Relaxed structures: Hf(0001) on Ti2N(110) (anti-rutile structure)

The metal film is strained to fit the substrate, and the learned potential PET-MAD placed it. DFT then relaxed the substrate's upper half and the film's two nearest planes, with the rest of the film rigid.

The substrate's slab alone (30 N and 60 Ti atoms), relaxed in r2SCAN+rVV10:
90
Lattice="-6.9649 -6.0371 0 6.9649 -9.0557 0 0 0 30.2085" pbc="T T F"
Ti -3.482 -9.058 5.5
Ti 3.483 -9.058 5.5
Ti -3.482 -6.04 5.5
Ti 3.483 -6.04 5.5
Ti -3.482 -3.021 5.5
N -0.001 -12.076 6.722
N -0.001 -9.058 6.722
N -0.001 -6.039 6.722
N -0.001 -3.021 6.722
N -0.001 -0.002 6.722
Ti 1.375 -13.586 6.793
Ti -1.378 -10.567 6.791
Ti 1.375 -10.567 6.793
N 3.481 -10.567 6.791
Ti -5.59 -7.548 6.793
N -3.484 -7.549 6.791
Ti -1.378 -7.548 6.791
Ti 1.375 -7.549 6.793
N 3.481 -7.549 6.791
Ti 5.587 -7.548 6.791
N -3.484 -4.53 6.791
Ti -1.378 -4.529 6.791
Ti 1.375 -4.53 6.793
N 3.481 -4.53 6.791
Ti -1.378 -1.511 6.791
Ti -3.483 -9.057 8.202
Ti 3.482 -9.057 8.202
Ti -3.483 -6.038 8.202
Ti 3.482 -6.039 8.202
Ti -3.483 -3.02 8.202
Ti -0.001 -12.075 8.864
Ti -0.001 -9.056 8.864
Ti -0.001 -6.037 8.864
Ti -0.001 -3.019 8.864
Ti -0.001 0 8.864
N 0 -13.584 10.272
Ti -2.067 -10.565 10.272
N 0 -10.565 10.272
Ti 2.067 -10.565 10.272
Ti 4.898 -10.565 10.272
N -3.483 -9.056 10.272
N 3.482 -9.056 10.272
Ti -4.898 -7.546 10.272
Ti -2.067 -7.546 10.272
N 0 -7.546 10.272
Ti 2.067 -7.546 10.272
Ti 4.898 -7.546 10.272
N -3.482 -6.037 10.272
N 3.482 -6.037 10.272
Ti -4.898 -4.528 10.272
Ti -2.067 -4.528 10.272
N 0 -4.528 10.272
Ti 2.067 -4.528 10.272
N -3.482 -3.019 10.272
N 0 -1.509 10.272
Ti 0 -12.075 11.679
Ti 0 -9.056 11.679
Ti 0 -6.038 11.679
Ti 0 -3.019 11.679
Ti 0 0 11.679
Ti -3.483 -9.057 12.34
Ti 3.482 -9.057 12.34
Ti -3.483 -6.038 12.34
Ti 3.482 -6.038 12.34
Ti -3.483 -3.02 12.34
N 3.483 -10.567 13.75
N -3.482 -7.548 13.75
N 3.483 -7.548 13.75
N -3.482 -4.53 13.75
N 3.482 -4.53 13.75
Ti 1.376 -13.585 13.752
N 0 -12.076 13.821
Ti -1.377 -10.567 13.752
Ti 1.376 -10.567 13.752
N 0 -9.057 13.821
Ti -5.588 -7.548 13.752
Ti -1.377 -7.548 13.752
Ti 1.376 -7.548 13.752
Ti 5.588 -7.548 13.752
N 0 -6.039 13.821
Ti -1.377 -4.53 13.752
Ti 1.376 -4.53 13.752
N 0 -3.02 13.821
Ti -1.377 -1.511 13.752
N 0 -0.002 13.821
Ti -3.483 -9.058 15.042
Ti 3.482 -9.058 15.042
Ti -3.483 -6.04 15.042
Ti 3.482 -6.04 15.042
Ti -3.483 -3.021 15.042

The strained film alone (48 Hf atoms), relaxed in r2SCAN+rVV10:
48
Lattice="-6.9649 -6.0371 0 6.9649 -9.0557 0 0 0 30.2085" pbc="T T F"
Hf 0.347 -12.048 17.027
Hf -2.555 -10.791 17.027
Hf 2.669 -10.036 17.027
Hf -0.233 -8.778 17.027
Hf 4.99 -8.024 17.027
Hf -3.135 -7.52 17.027
Hf 2.088 -6.766 17.027
Hf -6.037 -6.263 17.027
Hf -0.814 -5.508 17.027
Hf -3.716 -4.25 17.027
Hf 1.508 -3.496 17.027
Hf -1.394 -2.238 17.027
Hf -0.111 -13.838 19.384
Hf 2.211 -11.826 19.384
Hf -0.691 -10.568 19.384
Hf 4.532 -9.813 19.384
Hf -3.594 -9.31 19.384
Hf 1.63 -8.556 19.384
Hf -1.272 -7.298 19.384
Hf 3.952 -6.543 19.384
Hf -4.174 -6.04 19.384
Hf 1.05 -5.286 19.384
Hf -1.852 -4.028 19.384
Hf 0.469 -2.015 19.384
Hf 0.275 -12.029 22.001
Hf -2.627 -10.771 22.001
Hf 2.597 -10.017 22.001
Hf -0.305 -8.759 22.001
Hf 4.919 -8.004 22.001
Hf -3.207 -7.501 22.001
Hf 2.016 -6.747 22.001
Hf -6.109 -6.244 22.001
Hf -0.886 -5.489 22.001
Hf -3.787 -4.231 22.001
Hf 1.436 -3.477 22.001
Hf -1.466 -2.219 22.001
Hf -0.305 -13.79 24.515
Hf 2.017 -11.778 24.515
Hf -0.885 -10.52 24.515
Hf 4.338 -9.765 24.515
Hf -3.787 -9.262 24.515
Hf 1.436 -8.508 24.515
Hf -1.466 -7.25 24.515
Hf 3.758 -6.495 24.515
Hf -4.368 -5.992 24.515
Hf 0.856 -5.238 24.515
Hf -2.046 -3.98 24.515
Hf 0.275 -1.967 24.515
